Relaxed crystal structures

TiTe5 (P2/m), relaxed in r2SCAN+rVV10:
{"group": "P2/m", "cell": {"a": 6.491, "b": 4.002, "c": 7.213, "beta": 91.46}, "sites": [["Ti", "1a", 0, 0, 0], ["Te", "1f", 0, 0.5, 0.5], ["Te", "2m", 0.2635, 0, 0.3088], ["Te", "2n", 0.2526, 0.5, 0.8526]]}
